Relaxed structures from a DFT study of these cases:
- a single Cu adatom on bare RuO2(110)
- a 2-atom Cu cluster on bare RuO2(110)
- a 3-atom Cu cluster on bare RuO2(110)
- a 4-atom Cu cluster on bare RuO2(110)
- a 5-atom Cu cluster on bare RuO2(110)
- a 6-atom Cu cluster on bare RuO2(110)

They can include metastable forms and reference structures, such as a clean host or a free molecule. Learned potentials proposed many of the starting structures, and made any amorphous part.

A slab (Cu4O72Ru36, net moment 3.6 μB), relaxed in PBEsol with the first 36 atoms held:
112
Lattice="11.253 0 0 -4.1649 10.4539 0 0 0 27.3" pbc="T T F"
O 0 0 2
O 8.684 1.742 2
O 6.114 3.484 2
O 3.544 5.227 2
O 0.975 6.969 2
O -1.595 8.711 2
O 2.367 0.725 3.229
Ru 4.342 0.871 3.229
Ru 9.968 0.871 3.229
O 6.316 1.017 3.229
O -0.202 2.467 3.229
Ru 1.772 2.613 3.229
Ru 7.399 2.613 3.229
O 3.747 2.759 3.229
O 8.481 4.21 3.229
Ru -0.797 4.356 3.229
Ru 4.829 4.356 3.229
O 1.177 4.502 3.229
O 5.912 5.952 3.229
Ru 2.259 6.098 3.229
Ru 7.886 6.098 3.229
O -1.393 6.244 3.229
O 3.342 7.694 3.229
Ru -0.31 7.84 3.229
Ru 5.316 7.84 3.229
O 7.291 7.986 3.229
O 0.772 9.437 3.229
Ru -2.88 9.582 3.229
Ru 2.747 9.582 3.229
O 4.721 9.728 3.229
O 0 0 4.457
O 8.684 1.742 4.457
O 6.114 3.484 4.457
O 3.544 5.227 4.457
O 0.975 6.969 4.457
O -1.595 8.711 4.457
O 4.332 0.877 5.1
O 1.759 2.622 5.106
O -0.803 4.359 5.11
O 7.889 6.095 5.112
O 5.333 7.829 5.107
O 2.757 9.575 5.1
Ru 5.627 -0.001 6.294
Ru 3.051 1.746 6.303
Ru 0.48 3.49 6.316
Ru -2.083 5.227 6.325
Ru 6.61 6.963 6.322
Ru 4.038 8.707 6.302
Ru 0 0.001 6.41
O 1.968 0.135 6.381
O 6.714 1.603 6.365
Ru 8.686 1.738 6.39
O -0.599 1.878 6.372
O 4.147 3.348 6.381
Ru 6.116 3.482 6.41
O 8.083 3.622 6.378
O 1.577 5.088 6.372
Ru 3.543 5.227 6.41
O 5.512 5.36 6.387
O -0.994 6.831 6.377
Ru 0.979 6.968 6.39
O 2.947 7.105 6.366
O 7.692 8.576 6.387
Ru -1.592 8.71 6.41
O 0.375 8.85 6.365
O 5.122 10.313 6.366
O 4.334 0.876 7.486
O 1.759 2.622 7.527
O 5.326 7.834 7.528
O 2.758 9.575 7.49
O -0.805 4.36 7.552
O 7.894 6.092 7.557
O 11.245 0.007 8.344
O 8.706 1.736 8.305
O 6.103 3.502 8.347
O 3.534 5.231 8.344
O 0.988 6.95 8.304
O -1.616 8.715 8.347
Ru 4.319 0.886 9.396
O 6.304 0.994 9.357
Ru 1.731 2.641 9.395
Ru -0.828 4.375 9.418
Ru 7.91 6.081 9.428
Ru 5.345 7.821 9.395
O 0.789 9.455 9.357
Ru 2.763 9.571 9.402
O 2.354 0.786 9.53
O 3.684 2.749 9.53
O 3.388 7.709 9.537
O 4.723 9.678 9.537
Ru 9.916 0.879 9.632
O -0.228 2.515 9.596
Ru 7.407 2.567 9.586
O 8.471 4.192 9.622
Ru 4.813 4.339 9.606
O 1.122 4.507 9.596
O 5.952 5.955 9.584
Ru 2.231 6.141 9.631
O -1.381 6.259 9.622
Ru -0.264 7.849 9.586
O 7.303 7.947 9.585
Ru -2.869 9.603 9.607
O 11.236 0.012 10.64
O 3.525 5.238 10.639
O 5.99 3.268 10.806
O -1.435 8.909 10.807
O 8.536 1.534 10.907
O 1.111 7.178 10.906
Cu 7.303 0.288 11.648
Cu 5.297 1.675 11.609
Cu 1.821 8.777 11.649
Cu -0.198 10.139 11.609

A slab (Cu4O72Ru36, net moment 2.4 μB), relaxed in PBEsol with the first 36 atoms held:
112
Lattice="11.253 0 0 -4.1649 10.4539 0 0 0 27.3" pbc="T T F"
O 0 0 2
O 8.684 1.742 2
O 6.114 3.484 2
O 3.544 5.227 2
O 0.975 6.969 2
O -1.595 8.711 2
O 2.367 0.725 3.229
Ru 4.342 0.871 3.229
Ru 9.968 0.871 3.229
O 6.316 1.017 3.229
O -0.202 2.467 3.229
Ru 1.772 2.613 3.229
Ru 7.399 2.613 3.229
O 3.747 2.759 3.229
O 8.481 4.21 3.229
Ru -0.797 4.356 3.229
Ru 4.829 4.356 3.229
O 1.177 4.502 3.229
O 5.912 5.952 3.229
Ru 2.259 6.098 3.229
Ru 7.886 6.098 3.229
O -1.393 6.244 3.229
O 3.342 7.694 3.229
Ru -0.31 7.84 3.229
Ru 5.316 7.84 3.229
O 7.291 7.986 3.229
O 0.772 9.437 3.229
Ru -2.88 9.582 3.229
Ru 2.747 9.582 3.229
O 4.721 9.728 3.229
O 0 0 4.457
O 8.684 1.742 4.457
O 6.114 3.484 4.457
O 3.544 5.227 4.457
O 0.975 6.969 4.457
O -1.595 8.711 4.457
O 4.342 0.874 5.111
O 1.775 2.615 5.111
O -0.79 4.353 5.109
O 7.898 6.101 5.106
O 5.319 7.85 5.104
O 2.741 9.594 5.107
Ru 5.623 0.004 6.319
Ru 3.059 1.745 6.323
Ru 0.49 3.483 6.318
Ru -2.077 5.228 6.315
Ru 6.607 6.974 6.308
Ru 4.032 8.718 6.308
Ru 0.002 0.004 6.396
O 1.973 0.139 6.375
O 6.715 1.609 6.379
Ru 8.683 1.748 6.402
O -0.601 1.883 6.37
O 4.146 3.352 6.378
Ru 6.114 3.49 6.401
O 8.08 3.627 6.37
O 1.575 5.092 6.372
Ru 3.545 5.235 6.386
O 5.516 5.369 6.365
O -0.988 6.834 6.386
Ru 0.982 6.97 6.408
O 2.947 7.113 6.358
O 7.695 8.578 6.375
Ru -1.59 8.713 6.4
O 0.378 8.848 6.376
O 5.122 10.322 6.381
O 4.335 0.875 7.548
O 1.773 2.606 7.544
O -0.792 4.348 7.539
O 7.889 6.091 7.515
O 5.311 7.838 7.504
O 2.739 9.582 7.531
O -0.007 0.036 8.323
O 8.678 1.785 8.331
O 6.121 3.481 8.33
O 3.54 5.246 8.302
O 1.014 6.969 8.342
O -1.555 8.712 8.334
Ru 4.329 0.875 9.418
Ru 1.773 2.604 9.41
Ru -0.763 4.343 9.409
Ru 7.922 6.097 9.418
Ru 5.298 7.893 9.404
O 7.29 7.989 9.353
Ru 2.722 9.606 9.397
O 5.924 5.982 9.534
O -1.376 6.204 9.527
O 4.679 9.74 9.517
O 2.37 0.726 9.595
Ru 9.958 0.873 9.598
O 6.283 1.015 9.568
O -0.173 2.472 9.598
Ru 7.392 2.645 9.618
O 3.721 2.744 9.558
O 8.53 4.248 9.596
Ru 4.773 4.347 9.592
O 1.201 4.471 9.593
Ru 2.331 6.085 9.646
Ru -0.296 7.817 9.601
O 3.361 7.754 9.586
O 0.764 9.47 9.593
Ru -2.886 9.577 9.558
O 8.671 1.744 10.668
O 6.119 3.556 10.704
O 1.002 6.953 10.653
O -1.71 8.523 10.816
O 6.959 10.29 10.825
O 3.689 5.367 10.857
Cu 5.992 6.326 11.415
Cu -2.942 7.407 11.658
Cu 6.325 8.774 11.68
Cu 6.734 7.212 13.383

A slab (Cu4O72Ru36, net moment 3.5 μB), relaxed in PBEsol with the first 36 atoms held:
112
Lattice="11.253 0 0 -4.1649 10.4539 0 0 0 27.3" pbc="T T F"
O 0 0 2
O 8.684 1.742 2
O 6.114 3.484 2
O 3.544 5.227 2
O 0.975 6.969 2
O -1.595 8.711 2
O 2.367 0.725 3.229
Ru 4.342 0.871 3.229
Ru 9.968 0.871 3.229
O 6.316 1.017 3.229
O -0.202 2.467 3.229
Ru 1.772 2.613 3.229
Ru 7.399 2.613 3.229
O 3.747 2.759 3.229
O 8.481 4.21 3.229
Ru -0.797 4.356 3.229
Ru 4.829 4.356 3.229
O 1.177 4.502 3.229
O 5.912 5.952 3.229
Ru 2.259 6.098 3.229
Ru 7.886 6.098 3.229
O -1.393 6.244 3.229
O 3.342 7.694 3.229
Ru -0.31 7.84 3.229
Ru 5.316 7.84 3.229
O 7.291 7.986 3.229
O 0.772 9.437 3.229
Ru -2.88 9.582 3.229
Ru 2.747 9.582 3.229
O 4.721 9.728 3.229
O 0 0 4.457
O 8.684 1.742 4.457
O 6.114 3.484 4.457
O 3.544 5.227 4.457
O 0.975 6.969 4.457
O -1.595 8.711 4.457
O 4.342 0.874 5.111
O 1.774 2.615 5.11
O -0.791 4.354 5.108
O 7.9 6.103 5.106
O 5.321 7.851 5.103
O 2.741 9.594 5.106
Ru 5.624 0.005 6.318
Ru 3.059 1.745 6.322
Ru 0.49 3.485 6.316
Ru -2.077 5.229 6.315
Ru 6.609 6.975 6.306
Ru 4.033 8.719 6.305
Ru 0.001 0.004 6.398
O 1.973 0.14 6.376
O 6.716 1.611 6.384
Ru 8.683 1.75 6.407
O -0.602 1.884 6.37
O 4.146 3.352 6.377
Ru 6.112 3.491 6.406
O 8.079 3.628 6.373
O 1.575 5.093 6.372
Ru 3.546 5.236 6.384
O 5.518 5.371 6.363
O -0.986 6.836 6.393
Ru 0.984 6.97 6.413
O 2.947 7.115 6.356
O 7.696 8.579 6.378
Ru -1.589 8.714 6.409
O 0.379 8.848 6.38
O 5.12 10.324 6.382
O 4.336 0.876 7.546
O 1.773 2.607 7.541
O -0.79 4.349 7.538
O 7.889 6.092 7.514
O 5.312 7.839 7.501
O 2.74 9.584 7.528
O -0.007 0.041 8.315
O 8.681 1.792 8.333
O 6.121 3.486 8.332
O 3.545 5.249 8.295
O 1.021 6.97 8.344
O -1.55 8.717 8.343
Ru 4.332 0.881 9.42
Ru 1.778 2.608 9.407
Ru -0.759 4.348 9.41
Ru 7.926 6.105 9.417
Ru 5.305 7.901 9.399
O 7.295 7.997 9.35
Ru 2.729 9.61 9.395
O 5.928 5.991 9.542
O -1.369 6.206 9.521
O 4.685 9.747 9.511
O 2.373 0.73 9.595
Ru 9.97 0.876 9.601
O 6.285 1.017 9.56
O -0.167 2.478 9.598
Ru 7.393 2.652 9.615
O 3.722 2.751 9.556
O 8.534 4.253 9.595
Ru 4.764 4.364 9.598
O 1.209 4.473 9.593
Ru -0.283 7.818 9.598
O 3.369 7.756 9.583
O 0.773 9.474 9.587
Ru -2.89 9.59 9.561
Ru 2.354 6.08 9.655
O 1.015 6.946 10.648
O 8.672 1.744 10.656
O 6.109 3.552 10.694
O -1.706 8.527 10.803
O 6.955 10.297 10.845
O 3.701 5.378 10.898
Cu 5.982 6.354 11.426
Cu -2.94 7.425 11.661
Cu 6.322 8.786 11.703
Cu 6.748 7.217 13.402

A slab (Cu4O72Ru36, net moment 4.8 μB), relaxed in PBEsol with the first 36 atoms held:
112
Lattice="11.253 0 0 -4.1649 10.4539 0 0 0 27.3" pbc="T T F"
O 0 0 2
O 8.684 1.742 2
O 6.114 3.484 2
O 3.544 5.227 2
O 0.975 6.969 2
O -1.595 8.711 2
O 2.367 0.725 3.229
Ru 4.342 0.871 3.229
Ru 9.968 0.871 3.229
O 6.316 1.017 3.229
O -0.202 2.467 3.229
Ru 1.772 2.613 3.229
Ru 7.399 2.613 3.229
O 3.747 2.759 3.229
O 8.481 4.21 3.229
Ru -0.797 4.356 3.229
Ru 4.829 4.356 3.229
O 1.177 4.502 3.229
O 5.912 5.952 3.229
Ru 2.259 6.098 3.229
Ru 7.886 6.098 3.229
O -1.393 6.244 3.229
O 3.342 7.694 3.229
Ru -0.31 7.84 3.229
Ru 5.316 7.84 3.229
O 7.291 7.986 3.229
O 0.772 9.437 3.229
Ru -2.88 9.582 3.229
Ru 2.747 9.582 3.229
O 4.721 9.728 3.229
O 0 0 4.457
O 8.684 1.742 4.457
O 6.114 3.484 4.457
O 3.544 5.227 4.457
O 0.975 6.969 4.457
O -1.595 8.711 4.457
O 4.338 0.864 5.11
O 1.774 2.604 5.108
O -0.801 4.344 5.106
O 7.876 6.091 5.106
O 5.307 7.838 5.108
O 2.742 9.577 5.11
Ru 3.056 1.736 6.316
Ru 0.485 3.479 6.312
Ru 9.166 5.22 6.311
Ru 6.597 6.965 6.312
Ru 4.026 8.708 6.316
Ru 1.458 10.448 6.32
O 1.963 0.132 6.38
O 6.711 1.599 6.369
Ru 8.68 1.736 6.399
O -0.605 1.873 6.386
O 4.141 3.343 6.368
Ru 6.11 3.479 6.398
O 8.079 3.616 6.377
O 1.571 5.085 6.364
Ru 3.538 5.221 6.405
O 5.508 5.358 6.385
O -0.998 6.825 6.366
Ru 0.97 6.962 6.398
O 2.941 7.099 6.38
O 7.687 8.568 6.364
Ru -1.6 8.704 6.398
O 0.369 8.842 6.382
O 5.118 10.311 6.368
Ru 7.085 10.446 6.405
O 4.346 0.868 7.541
O 1.778 2.612 7.532
O -0.791 4.362 7.516
O 7.889 6.106 7.516
O 5.313 7.845 7.532
O 2.742 9.585 7.541
O 8.688 1.701 8.322
O 6.074 3.473 8.322
O 3.501 5.207 8.333
O 0.971 6.947 8.32
O -1.614 8.7 8.32
O 7.086 10.406 8.332
Ru 4.346 0.864 9.41
Ru 1.789 2.585 9.4
O 8.474 4.199 9.359
Ru -0.786 4.303 9.421
Ru 7.833 6.089 9.421
Ru 5.284 7.846 9.4
Ru 2.739 9.584 9.41
O -0.168 2.455 9.517
O 5.888 5.979 9.517
O 0.786 9.457 9.542
O 2.393 0.72 9.562
Ru 9.97 0.865 9.596
O 6.309 1.006 9.585
Ru 7.396 2.61 9.557
O 3.748 2.718 9.59
O 1.157 4.437 9.598
Ru 4.824 4.355 9.596
Ru 2.225 6.088 9.623
O -1.416 6.209 9.588
O 3.328 7.716 9.563
Ru -0.291 7.867 9.603
O 7.239 7.944 9.598
Ru -2.876 9.547 9.622
O 4.683 9.714 9.59
O 3.536 5.228 10.654
O 0.908 6.908 10.749
O -1.626 8.629 10.745
O -4.16 10.447 10.655
O 8.801 1.892 10.823
O 6.21 3.65 10.825
Cu -1.658 5.848 11.439
Cu 9.404 3.405 11.702
Cu 7.394 4.769 11.702
Cu 8.972 4.933 13.437

A slab (Cu4O72Ru36, net moment 7.6 μB), relaxed in r2SCAN+rVV10 with the first 36 atoms held:
112
Lattice="11.253 0 0 -4.1649 10.4539 0 0 0 27.3" pbc="T T F"
O 0 0 2
O 8.684 1.742 2
O 6.114 3.484 2
O 3.544 5.227 2
O 0.975 6.969 2
O -1.595 8.711 2
O 2.367 0.725 3.229
Ru 4.342 0.871 3.229
Ru 9.968 0.871 3.229
O 6.316 1.017 3.229
O -0.202 2.467 3.229
Ru 1.772 2.613 3.229
Ru 7.399 2.613 3.229
O 3.747 2.759 3.229
O 8.481 4.21 3.229
Ru -0.797 4.356 3.229
Ru 4.829 4.356 3.229
O 1.177 4.502 3.229
O 5.912 5.952 3.229
Ru 2.259 6.098 3.229
Ru 7.886 6.098 3.229
O -1.393 6.244 3.229
O 3.342 7.694 3.229
Ru -0.31 7.84 3.229
Ru 5.316 7.84 3.229
O 7.291 7.986 3.229
O 0.772 9.437 3.229
Ru -2.88 9.582 3.229
Ru 2.747 9.582 3.229
O 4.721 9.728 3.229
O 0 0 4.457
O 8.684 1.742 4.457
O 6.114 3.484 4.457
O 3.544 5.227 4.457
O 0.975 6.969 4.457
O -1.595 8.711 4.457
O 4.333 0.877 5.093
O 1.76 2.622 5.097
O -0.801 4.358 5.102
O 7.89 6.095 5.102
O 5.329 7.832 5.097
O 2.755 9.577 5.092
Ru 5.627 0 6.31
Ru 3.054 1.744 6.316
Ru 0.481 3.489 6.328
Ru -2.082 5.227 6.332
Ru 6.607 6.965 6.328
Ru 4.035 8.709 6.315
Ru 0 0 6.429
O 1.973 0.146 6.383
O 6.709 1.596 6.373
Ru 8.684 1.741 6.422
O -0.593 1.888 6.386
O 4.139 3.34 6.382
Ru 6.114 3.483 6.423
O 8.089 3.631 6.386
O 1.571 5.079 6.386
Ru 3.544 5.227 6.429
O 5.518 5.374 6.388
O -1 6.822 6.386
Ru 0.976 6.969 6.422
O 2.95 7.114 6.381
O 7.682 8.566 6.388
Ru -1.594 8.712 6.424
O 0.38 8.857 6.374
O 5.116 10.307 6.381
O 4.328 0.88 7.518
O 2.76 9.573 7.517
O 1.762 2.62 7.563
O -0.803 4.36 7.587
O 7.892 6.094 7.587
O 5.325 7.834 7.562
O 8.709 1.749 8.345
O 6.112 3.51 8.347
O 0.978 6.942 8.345
O -1.619 8.705 8.347
O -0.001 0.001 8.37
O 3.543 5.227 8.369
Ru 4.321 0.885 9.423
O 6.306 1.001 9.376
Ru 1.737 2.637 9.416
Ru -0.817 4.369 9.44
Ru 7.903 6.086 9.441
Ru 5.349 7.818 9.415
O 0.783 9.452 9.376
Ru 2.764 9.571 9.421
O 2.352 0.769 9.585
Ru 7.383 2.588 9.599
O 3.7 2.758 9.585
O 3.386 7.698 9.586
Ru -0.293 7.864 9.6
O 4.734 9.686 9.586
Ru 9.946 0.86 9.671
O -0.23 2.5 9.667
O 8.475 4.199 9.702
Ru 4.822 4.336 9.66
O 1.137 4.515 9.666
O 5.948 5.941 9.661
Ru 2.261 6.122 9.669
O -1.385 6.253 9.701
O 7.315 7.957 9.662
Ru -2.863 9.597 9.661
O 11.247 0.003 10.764
O 3.539 5.232 10.763
O 8.536 1.533 10.897
O 5.979 3.273 10.888
O 1.113 7.18 10.897
O -1.445 8.918 10.889
Cu 7.296 0.304 11.677
Cu 5.303 1.668 11.668
Cu 1.804 8.78 11.678
Cu -0.194 10.134 11.667

A slab (Cu4O72Ru36, net moment 4.2 μB), relaxed in RPBE with the first 36 atoms held:
112
Lattice="11.253 0 0 -4.1649 10.4539 0 0 0 27.3" pbc="T T F"
O 0 0 2
O 8.684 1.742 2
O 6.114 3.484 2
O 3.544 5.227 2
O 0.975 6.969 2
O -1.595 8.711 2
O 2.367 0.725 3.229
Ru 4.342 0.871 3.229
Ru 9.968 0.871 3.229
O 6.316 1.017 3.229
O -0.202 2.467 3.229
Ru 1.772 2.613 3.229
Ru 7.399 2.613 3.229
O 3.747 2.759 3.229
O 8.481 4.21 3.229
Ru -0.797 4.356 3.229
Ru 4.829 4.356 3.229
O 1.177 4.502 3.229
O 5.912 5.952 3.229
Ru 2.259 6.098 3.229
Ru 7.886 6.098 3.229
O -1.393 6.244 3.229
O 3.342 7.694 3.229
Ru -0.31 7.84 3.229
Ru 5.316 7.84 3.229
O 7.291 7.986 3.229
O 0.772 9.437 3.229
Ru -2.88 9.582 3.229
Ru 2.747 9.582 3.229
O 4.721 9.728 3.229
O 0 0 4.457
O 8.684 1.742 4.457
O 6.114 3.484 4.457
O 3.544 5.227 4.457
O 0.975 6.969 4.457
O -1.595 8.711 4.457
O 4.334 0.876 5.142
O 1.765 2.619 5.145
O -0.803 4.359 5.146
O 5.33 7.831 5.147
O 2.754 9.578 5.141
O 7.887 6.097 5.15
Ru 5.627 -0.001 6.382
O 6.711 1.6 6.435
Ru 3.055 1.744 6.387
O -0.595 1.882 6.434
Ru 0.482 3.488 6.389
O 8.085 3.626 6.443
O 1.575 5.083 6.433
Ru 9.168 5.228 6.399
O -0.997 6.828 6.443
Ru 6.608 6.964 6.402
O 2.951 7.108 6.43
Ru 4.036 8.709 6.383
O 0.377 8.854 6.435
O 5.121 10.308 6.43
Ru -0.001 0.002 6.487
O 1.971 0.136 6.456
Ru 8.688 1.738 6.453
O 4.147 3.346 6.456
Ru 6.118 3.482 6.489
Ru 3.542 5.227 6.487
O 5.514 5.362 6.462
Ru 0.98 6.967 6.453
O 7.691 8.574 6.462
Ru -1.591 8.709 6.49
O 4.335 0.875 7.621
O 2.757 9.575 7.624
O 1.757 2.624 7.65
O -0.805 4.361 7.67
O 7.896 6.091 7.682
O 5.324 7.835 7.655
O 8.704 1.741 8.405
O 0.983 6.95 8.404
O 11.24 0.013 8.462
O 6.115 3.497 8.475
O 3.527 5.234 8.462
O -1.606 8.706 8.476
Ru 1.727 2.644 9.549
Ru 4.323 0.884 9.573
O 6.308 0.993 9.56
Ru -0.831 4.378 9.56
Ru 7.915 6.078 9.585
Ru 5.341 7.824 9.553
O 0.792 9.453 9.56
Ru 2.76 9.573 9.577
O 2.35 0.783 9.696
O 3.686 2.754 9.695
O 3.38 7.71 9.713
O 4.72 9.687 9.713
Ru 9.888 0.9 9.812
O -0.234 2.518 9.779
Ru 7.429 2.549 9.77
O 8.474 4.189 9.819
Ru 4.809 4.346 9.762
O 1.118 4.511 9.778
O 5.95 5.955 9.753
Ru 2.202 6.162 9.81
O -1.376 6.258 9.819
Ru -0.239 7.836 9.77
O 7.303 7.95 9.753
Ru -2.877 9.605 9.763
O 11.219 0.021 10.831
O 3.512 5.25 10.831
O 6.015 3.293 11.004
O -1.451 8.875 11.004
O 8.563 1.567 11.174
O 1.092 7.143 11.174
Cu 5.27 1.717 11.922
Cu -0.254 10.146 11.921
Cu 7.328 0.293 11.985
Cu 1.825 8.756 11.986

A slab (Cu4O72Ru36, net moment 9.3 μB), relaxed in r2SCAN+rVV10 with the first 36 atoms held:
112
Lattice="11.253 0 0 -4.1649 10.4539 0 0 0 27.3" pbc="T T F"
O 0 0 2
O 8.684 1.742 2
O 6.114 3.484 2
O 3.544 5.227 2
O 0.975 6.969 2
O -1.595 8.711 2
O 2.367 0.725 3.229
Ru 4.342 0.871 3.229
Ru 9.968 0.871 3.229
O 6.316 1.017 3.229
O -0.202 2.467 3.229
Ru 1.772 2.613 3.229
Ru 7.399 2.613 3.229
O 3.747 2.759 3.229
O 8.481 4.21 3.229
Ru -0.797 4.356 3.229
Ru 4.829 4.356 3.229
O 1.177 4.502 3.229
O 5.912 5.952 3.229
Ru 2.259 6.098 3.229
Ru 7.886 6.098 3.229
O -1.393 6.244 3.229
O 3.342 7.694 3.229
Ru -0.31 7.84 3.229
Ru 5.316 7.84 3.229
O 7.291 7.986 3.229
O 0.772 9.437 3.229
Ru -2.88 9.582 3.229
Ru 2.747 9.582 3.229
O 4.721 9.728 3.229
O 0 0 4.457
O 8.684 1.742 4.457
O 6.114 3.484 4.457
O 3.544 5.227 4.457
O 0.975 6.969 4.457
O -1.595 8.711 4.457
O 4.343 0.875 5.102
O 1.776 2.616 5.102
O -0.789 4.358 5.101
O 7.896 6.104 5.099
O 5.318 7.851 5.099
O 2.746 9.591 5.101
Ru 5.627 0.002 6.329
Ru 3.059 1.744 6.33
Ru 0.49 3.485 6.329
Ru -2.079 5.231 6.325
Ru 6.606 6.976 6.324
Ru 4.034 8.716 6.325
Ru 0.002 0.006 6.419
O 1.978 0.151 6.378
O 6.71 1.601 6.387
Ru 8.682 1.75 6.42
O -0.597 1.894 6.378
O 4.142 3.343 6.386
Ru 6.117 3.491 6.415
O 8.089 3.636 6.373
O 1.574 5.083 6.388
Ru 3.55 5.232 6.415
O 5.522 5.378 6.368
O -0.994 6.826 6.395
Ru 0.982 6.971 6.422
O 2.955 7.117 6.374
O 7.687 8.572 6.384
Ru -1.59 8.715 6.42
O 0.385 8.858 6.378
O 5.115 10.315 6.394
O 7.88 6.09 7.545
O 5.311 7.832 7.545
O 4.338 0.871 7.575
O 1.774 2.61 7.576
O -0.796 4.348 7.569
O 2.739 9.581 7.569
O 0.007 0.05 8.343
O 6.118 3.507 8.345
O 3.565 5.239 8.347
O -1.55 8.737 8.343
O 8.678 1.788 8.357
O 1.018 6.981 8.358
Ru 4.341 0.88 9.43
Ru 1.782 2.617 9.43
Ru -0.763 4.356 9.424
Ru 7.946 6.107 9.43
Ru 5.303 7.899 9.43
O 7.303 8.004 9.384
Ru 2.734 9.615 9.424
Ru 9.957 0.897 9.63
O 6.293 1.03 9.623
O 3.737 2.744 9.623
Ru 4.82 4.34 9.647
O 1.199 4.485 9.622
O 5.937 5.987 9.633
O -1.354 6.232 9.555
Ru -0.282 7.839 9.633
Ru -2.873 9.592 9.576
O 4.696 9.76 9.555
O 2.374 0.735 9.667
O -0.171 2.48 9.652
Ru 7.403 2.649 9.684
O 8.527 4.249 9.668
Ru 2.293 6.115 9.681
O 3.362 7.75 9.667
O 0.772 9.47 9.653
O 8.657 1.758 10.775
O 6.123 3.548 10.817
O 3.607 5.26 10.816
O 0.998 6.952 10.773
O -1.673 8.558 10.863
O 6.975 10.325 10.862
Cu 6.169 6.357 11.492
Cu -2.874 7.464 11.748
Cu 6.381 8.813 11.748
Cu 6.798 7.278 13.482

A slab (Cu4O72Ru36, net moment 4.6 μB), relaxed in RPBE with the first 36 atoms held:
112
Lattice="11.253 0 0 -4.1649 10.4539 0 0 0 27.3" pbc="T T F"
O 0 0 2
O 8.684 1.742 2
O 6.114 3.484 2
O 3.544 5.227 2
O 0.975 6.969 2
O -1.595 8.711 2
O 2.367 0.725 3.229
Ru 4.342 0.871 3.229
Ru 9.968 0.871 3.229
O 6.316 1.017 3.229
O -0.202 2.467 3.229
Ru 1.772 2.613 3.229
Ru 7.399 2.613 3.229
O 3.747 2.759 3.229
O 8.481 4.21 3.229
Ru -0.797 4.356 3.229
Ru 4.829 4.356 3.229
O 1.177 4.502 3.229
O 5.912 5.952 3.229
Ru 2.259 6.098 3.229
Ru 7.886 6.098 3.229
O -1.393 6.244 3.229
O 3.342 7.694 3.229
Ru -0.31 7.84 3.229
Ru 5.316 7.84 3.229
O 7.291 7.986 3.229
O 0.772 9.437 3.229
Ru -2.88 9.582 3.229
Ru 2.747 9.582 3.229
O 4.721 9.728 3.229
O 0 0 4.457
O 8.684 1.742 4.457
O 6.114 3.484 4.457
O 3.544 5.227 4.457
O 0.975 6.969 4.457
O -1.595 8.711 4.457
O 4.345 0.874 5.149
O 1.776 2.617 5.146
O -0.792 4.361 5.146
O 7.902 6.106 5.146
O 5.323 7.851 5.142
O 2.742 9.595 5.145
Ru 5.626 0.005 6.397
O 1.976 0.146 6.438
Ru 3.061 1.745 6.397
O -0.599 1.892 6.427
O 4.146 3.349 6.446
Ru 0.49 3.488 6.389
O 8.083 3.632 6.443
O 1.574 5.091 6.441
Ru -2.078 5.231 6.398
Ru 3.547 5.237 6.449
O 5.523 5.375 6.426
Ru 6.61 6.976 6.387
O 2.949 7.12 6.421
Ru 4.033 8.718 6.384
O 5.116 10.322 6.447
Ru -0.001 0.009 6.457
O 6.716 1.611 6.462
Ru 8.686 1.752 6.483
Ru 6.114 3.494 6.483
O -0.988 6.837 6.474
Ru 0.984 6.972 6.492
O 7.693 8.576 6.452
Ru -1.591 8.719 6.49
O 0.38 8.852 6.453
O 7.885 6.089 7.644
O 5.309 7.835 7.629
O 4.334 0.874 7.672
O 1.771 2.606 7.661
O -0.789 4.347 7.662
O 2.741 9.581 7.654
O 0.004 0.048 8.411
O 3.558 5.255 8.403
O 8.7 1.795 8.457
O 6.124 3.505 8.457
O 1.027 6.978 8.466
O -1.557 8.737 8.476
O 7.298 8.004 9.54
Ru 4.336 0.888 9.576
Ru 1.785 2.615 9.551
Ru -0.749 4.352 9.564
Ru 7.932 6.117 9.583
Ru 5.32 7.902 9.56
Ru 2.74 9.61 9.552
O 6.293 1.022 9.717
O 3.727 2.76 9.72
O -1.358 6.215 9.669
Ru -2.918 9.609 9.742
O 4.7 9.749 9.671
O 2.374 0.738 9.802
Ru 9.998 0.861 9.788
O -0.157 2.479 9.8
Ru 7.395 2.655 9.775
O 8.538 4.258 9.776
Ru 4.752 4.389 9.781
O 1.222 4.479 9.764
O 5.934 6.001 9.783
Ru 2.388 6.066 9.839
Ru -0.271 7.818 9.758
O 3.38 7.75 9.767
O 0.779 9.475 9.771
O 8.685 1.736 10.849
O 6.099 3.546 10.904
O 1.032 6.94 10.853
O -1.704 8.555 11.001
O 6.959 10.325 11.13
O 3.68 5.339 11.169
Cu 5.956 6.353 11.747
Cu -2.901 7.434 11.984
Cu 6.304 8.82 12.069
Cu 6.762 7.185 13.804
